Relaxed surfaces of AgAsSe2 (C2/c)

Miller indices refer to the conventional cell with roughly a = 12.9 Å, b = 4.3 Å, c = 13.5 Å, beta = 98.5°. A slab's termination, or an adsorbate's site, needn't be the most stable one. Unless it was free, the lattice is the bulk crystal's, which may come from another functional.

A (001) slab (8 Ag, 8 As and 16 Se atoms), relaxed in r2SCAN+rVV10:
32
Lattice="6.9686 0 0 2.7957 8.3734 0 0 0 27.3681" pbc="T T F"
Ag 7.098 1.461 7.978
Se 7.395 3.958 8.143
Se 8.995 7.532 8.197
As 6.727 7.303 8.93
As 5.227 3.345 8.952
Se 2.89 1.06 9.612
Se 4.216 5.424 9.827
Ag 1.775 4.267 10.359
Ag 0.378 0.058 10.486
Se 5.954 2.389 11.11
Se 7.38 6.537 11.177
As 3.878 1.295 11.866
As 5.299 5.5 11.998
Se 2.658 3.247 12.632
Se 4.129 7.497 12.785
Ag 0.699 2.044 13.654
Ag 9.065 6.33 13.714
Se 5.635 0.876 14.583
Se 7.107 5.127 14.736
As 4.465 2.873 15.37
As 5.887 7.078 15.502
Se 2.384 1.836 16.191
Se 3.811 5.984 16.258
Ag 9.386 8.316 16.882
Ag 7.99 4.106 17.009
Se 5.549 2.949 17.541
Se 6.874 7.313 17.756
As 3.037 1.07 18.438
As 4.537 5.029 18.416
Se 0.77 0.841 19.172
Se 2.369 4.415 19.225
Ag 2.666 6.913 19.39

A (203) slab (32 Ag, 32 As and 64 Se atoms), relaxed in r2SCAN+rVV10 with the first 50 atoms held:
128
Lattice="8.8278 0 0 -2.2069 24.6685 0 0 0 28.2993" pbc="T T F"
Ag 2.207 15.146 11.544
Ag 6.621 15.146 11.544
Se 0.427 13.359 11.611
Se 4.841 13.359 11.611
As 2.509 18.836 11.77
As 6.923 18.836 11.77
Se -0.209 20.614 11.981
Se 4.205 20.614 11.981
Ag -1.897 22.719 12.412
Ag 2.517 22.719 12.412
Se 1.998 0.155 12.844
Se 6.412 0.155 12.844
As 0.302 1.933 13.054
As 4.716 1.933 13.054
Se 2.634 7.41 13.213
Se 7.048 7.41 13.213
Se 1.78 3.836 13.349
Se 6.194 3.836 13.349
Ag 0 5.623 13.281
Ag 4.414 5.623 13.281
As -0.302 9.313 13.508
As 4.112 9.313 13.508
Se 2.415 11.091 13.718
Se 6.829 11.091 13.718
Ag -0.31 13.196 14.15
Ag 4.104 13.196 14.15
Se 2.415 15.301 14.581
Se 6.829 15.301 14.581
As -0.302 17.078 14.791
As 4.112 17.078 14.791
Ag 0 20.769 15.018
Ag 4.414 20.769 15.018
Se 1.78 22.556 14.951
Se 6.194 22.556 14.951
Se 2.634 18.981 15.086
Se 7.048 18.981 15.086
As 0.302 24.459 15.245
As 4.716 24.459 15.245
Se 4.205 1.568 15.455
Se 8.619 1.568 15.455
Ag 2.517 3.673 15.887
Ag 6.93 3.673 15.887
Se -0.209 5.778 16.319
Se 4.205 5.778 16.319
As 2.509 7.556 16.529
As 6.923 7.556 16.529
Se 0.427 13.033 16.688
Se 4.841 13.033 16.688
Ag 2.207 11.246 16.756
Ag 6.621 11.246 16.756
Se 2.206 4.194 7.51
Se 6.781 4.001 7.619
As 3.991 5.899 7.825
As 8.261 5.937 7.8
Se 1.661 14.912 7.908
Se 6.068 14.928 7.889
Ag 3.378 2.036 8.113
Se 2.521 7.768 8.136
Se 6.811 7.826 8.131
Ag -0.269 9.643 8.199
Ag 4.207 9.632 8.185
Se 1.537 11.389 8.193
Se 5.965 11.417 8.187
As 4.636 13.311 8.648
As 0.219 13.295 8.654
Ag 5.206 16.747 9.364
Ag 0.818 16.763 9.362
Se 6.431 19.131 9.379
Se 2.022 19.161 9.381
As 0.358 20.975 9.607
As 4.798 20.958 9.604
Se 0.409 1.794 9.69
Ag 4.643 24.656 9.796
Ag 2.237 0.055 9.861
Se 5.034 1.683 9.937
As 1.705 3.793 9.935
Se 6.308 22.805 9.852
Se 1.783 22.884 9.88
As 6.342 3.749 9.968
Se 4.528 5.441 10.181
Se 0.027 5.6 10.165
Ag 6.269 7.526 10.696
Ag 1.929 7.557 10.68
Se 0.181 9.66 11.115
Se 4.586 9.664 11.117
As 1.893 11.409 11.271
As 6.306 11.41 11.272
Se -0.447 16.922 11.611
Se 3.965 16.921 11.616
Se -0.448 9.469 16.682
Se 3.966 9.468 16.687
As 1.891 14.983 17.028
As 6.307 14.982 17.028
Se 0.171 16.728 17.182
Se 4.595 16.732 17.183
Ag 6.343 18.834 17.621
Ag 1.854 18.865 17.603
Se 4.444 20.795 18.134
Se 0.114 20.951 18.118
As 1.929 22.643 18.332
Se 2.822 0.037 18.361
Ag 0.018 1.669 18.443
Se 1.779 3.502 18.417
Se 6.307 3.586 18.446
As 6.117 22.605 18.372
Ag 4.634 1.741 18.496
Se 4.816 24.6 18.632
As 0.356 5.413 18.691
As 4.799 5.436 18.696
Se 2.023 7.223 18.918
Se 6.431 7.266 18.922
Ag 0.811 9.611 18.931
Ag 5.212 9.659 18.939
As 0.224 13.07 19.642
As 4.634 13.107 19.652
Se 1.55 14.966 20.109
Se 5.958 15.011 20.106
Ag -0.205 16.754 20.113
Ag 4.154 16.758 20.1
Se 2.398 18.564 20.168
Se 6.939 18.622 20.163
Ag -1.038 24.359 20.19
Se 1.666 11.452 20.385
Se 6.066 11.488 20.41
As -0.419 20.492 20.474
As 3.847 20.455 20.498
Se 2.366 22.389 20.68
Se 6.623 22.196 20.791
